Relaxed crystal structures

Mn2Co2C (P4/mmm), relaxed in PBE:
{"group": "P4/mmm", "cell": {"a": 3.746, "c": 3.81}, "sites": [["Mn", "1a", 0, 0, 0], ["Mn", "1c", 0.5, 0.5, 0], ["Co", "2e", 0, 0.5, 0.5], ["C", "1d", 0.5, 0.5, 0.5]]}

Fe2CoZnC (P4/mmm), relaxed in PBE:
{"group": "P4/mmm", "cell": {"a": 3.752, "c": 3.77}, "sites": [["Zn", "1a", 0, 0, 0], ["Co", "1c", 0.5, 0.5, 0], ["Fe", "2e", 0, 0.5, 0.5], ["C", "1d", 0.5, 0.5, 0.5]]}
